Relaxed point defects in Ba6Si2Ge4Cu5Li5MgS24 (P1)

Each is one defect in a periodic cell, named by the atoms that it adds and removes. Nearby atoms may have rearranged, and its site needn't be the most stable one. Unless it was free, the lattice is the bulk crystal's, which may come from another functional.

P in place of one S atom (Ba12Cu10Ge8Li10Mg2PS47Si4, charge +1), relaxed in r2SCAN:
94
Lattice="-6.2697 10.8827 -0.0068 -12.5758 -0.0152 -0.0414 0.0518 0.0201 15.6759" pbc="T T T"
Ba -11.26 2.295 -0.03
Ba -4.935 2.26 0.082
Ba -8.106 7.825 0.07
S -4.925 7.973 0.85
S -8.091 2.512 0.867
S -1.803 2.542 0.891
S -11.201 7.939 0.901
Cu -5.574 5.701 1.245
Cu -8.775 0.315 1.326
Cu -11.909 5.76 1.343
Cu -2.42 0.341 1.413
S -10.834 0.47 2.532
S -7.607 5.848 2.525
S -13.966 5.941 2.516
S -4.474 0.415 2.571
Ge -8.561 3.832 2.602
Ge -2.269 3.888 2.617
S -10.794 4.128 2.613
Ge -11.69 9.278 2.621
Ge -5.412 9.291 2.603
S -13.926 9.578 2.602
S -4.489 4.187 2.672
S -7.625 9.601 2.676
Cu -11.766 2.273 3.73
Cu -14.901 7.723 3.708
Li -8.641 7.639 3.843
Li -5.5 2.205 3.862
S -13.951 2.823 4.329
S -17.082 8.239 4.315
S -7.742 2.872 4.419
S -10.876 8.32 4.44
Ba -9.055 0.019 5.119
Ba -12.194 5.469 5.122
Ba -5.866 5.439 5.25
Ba -8.985 10.876 5.252
S -10.921 2.525 6.002
S -14.048 7.974 5.997
S -4.579 2.529 6.173
S -7.719 7.972 6.165
Li -8.69 3.266 6.647
Li -5.422 8.645 6.65
Li -2.287 3.2 6.669
Li -11.825 8.702 6.668
S -7.479 1.336 7.733
Si -11.659 1.567 7.749
S -10.616 6.77 7.74
Si -14.789 7.014 7.739
S -1.185 1.301 7.803
S -4.314 6.754 7.776
Si -5.327 1.533 7.894
S -13.908 5.043 7.894
Si -8.465 6.977 7.888
S -17.035 10.485 7.882
S -7.649 5.018 7.959
S -10.788 10.456 7.978
Mg -11.689 5.028 9.041
Mg -14.806 10.472 9.031
Li -5.392 4.998 9.073
Li -8.552 10.436 9.105
S -14.246 8.154 9.443
S -11.122 2.712 9.45
S -4.905 2.685 9.614
S -8.049 8.125 9.612
Ba -17.401 8.469 10.53
Ba -14.265 3.007 10.562
Ba -8.061 3.122 10.555
Ba -11.193 8.522 10.602
S -9.253 0.205 11.291
S -12.411 5.615 11.304
S -6.121 5.629 11.309
S -3.04 0.166 11.378
Li -4.715 1.818 11.963
Li -7.841 7.208 11.954
Ge -8.017 0.03 13.135
S -9.8 3.646 13.136
Ge -11.16 5.401 13.138
S -16.156 7.258 13.142
S -6.655 9.096 13.129
S -13.081 1.783 13.214
S -3.53 3.664 13.162
Ge -4.884 5.49 13.164
S -12.844 9.242 13.154
Ge -8.031 10.871 13.177
S -6.808 1.93 13.255
S -9.927 7.255 13.26
Cu -14.196 3.46 14.347
Cu -7.858 3.73 14.32
Cu -17.267 8.931 14.302
Cu -10.985 8.997 14.44
S -12.603 5.151 14.841
S -15.738 10.623 14.825
P -6.285 5.133 14.935
S -9.414 10.625 14.926
Ba -14.289 7.793 15.588

P in place of one S atom (Ba12Cu10Ge8Li10Mg2PS47Si4, atomic moments summing to 0.7 μB), relaxed in r2SCAN:
94
Lattice="-6.2697 10.8827 -0.0068 -12.5758 -0.0152 -0.0414 0.0518 0.0201 15.6759" pbc="T T T"
Ba -4.926 2.307 0.054
Ba -8.093 7.82 0.074
S -8.083 2.51 0.886
S -1.797 2.549 0.888
S -11.206 7.94 0.896
S -4.933 7.986 0.874
Cu -8.786 0.328 1.338
Cu -5.592 5.725 1.257
Cu -11.921 5.761 1.338
Cu -2.436 0.355 1.404
S -10.841 0.487 2.535
S -13.977 5.931 2.519
S -4.493 0.423 2.554
Ge -8.562 3.846 2.602
Ge -2.285 3.876 2.614
S -10.798 4.132 2.613
S -7.622 5.871 2.558
Ge -11.702 9.281 2.606
Ge -5.414 9.309 2.605
S -13.936 9.57 2.599
S -4.502 4.175 2.669
S -7.632 9.615 2.672
Cu -11.774 2.278 3.724
Cu -14.912 7.717 3.708
Li -5.512 2.21 3.845
Li -8.647 7.653 3.845
S -13.956 2.822 4.335
S -17.089 8.254 4.326
S -7.746 2.886 4.429
S -10.882 8.331 4.435
Ba -9.061 0.024 5.107
Ba -12.199 5.47 5.104
Ba -2.724 0.004 5.244
Ba -5.862 5.445 5.237
S -10.923 2.531 6.002
S -14.051 7.972 5.993
S -4.583 2.529 6.169
S -7.72 7.981 6.172
Li -2.288 3.199 6.669
Li -8.69 3.265 6.653
Li -5.421 8.645 6.655
Li -11.826 8.7 6.664
S -7.476 1.335 7.734
Si -11.656 1.57 7.748
S -10.614 6.77 7.735
Si -14.788 7.014 7.737
S -1.182 1.303 7.802
S -4.314 6.753 7.779
Si -5.324 1.532 7.892
S -13.906 5.043 7.891
Si -8.462 6.978 7.891
S -17.036 10.486 7.885
S -7.646 5.019 7.96
S -10.784 10.454 7.971
Mg -11.686 5.031 9.041
Mg -14.812 10.477 9.035
Li -5.39 4.997 9.082
Li -8.55 10.437 9.107
S -11.108 2.715 9.446
S -14.24 8.159 9.435
S -4.897 2.68 9.611
S -8.047 8.123 9.615
Ba -14.25 3.005 10.585
Ba -8.043 3.115 10.581
Ba -17.389 8.452 10.561
Ba -11.189 8.532 10.612
S -9.249 0.197 11.292
S -12.398 5.625 11.296
S -6.119 5.62 11.308
S -3.03 0.167 11.372
Li -4.711 1.807 11.977
Li -7.832 7.187 11.97
S -9.791 3.661 13.128
S -3.514 3.657 13.128
Ge -11.148 5.409 13.138
S -16.148 7.239 13.146
S -6.662 9.076 13.134
Ge -14.279 10.884 13.136
S -13.044 1.757 13.199
Ge -4.879 5.466 13.175
S -12.863 9.191 13.157
Ge -8.016 10.865 13.177
S -6.802 1.886 13.254
S -9.918 7.266 13.254
Cu -14.167 3.45 14.328
Cu -7.856 3.706 14.336
Cu -17.272 8.903 14.31
Cu -10.988 9.007 14.435
S -12.6 5.155 14.83
S -15.739 10.616 14.823
P -6.311 5.164 14.927
S -9.414 10.631 14.915
Ba -11.194 2.328 15.636
Ba -14.313 7.778 15.595
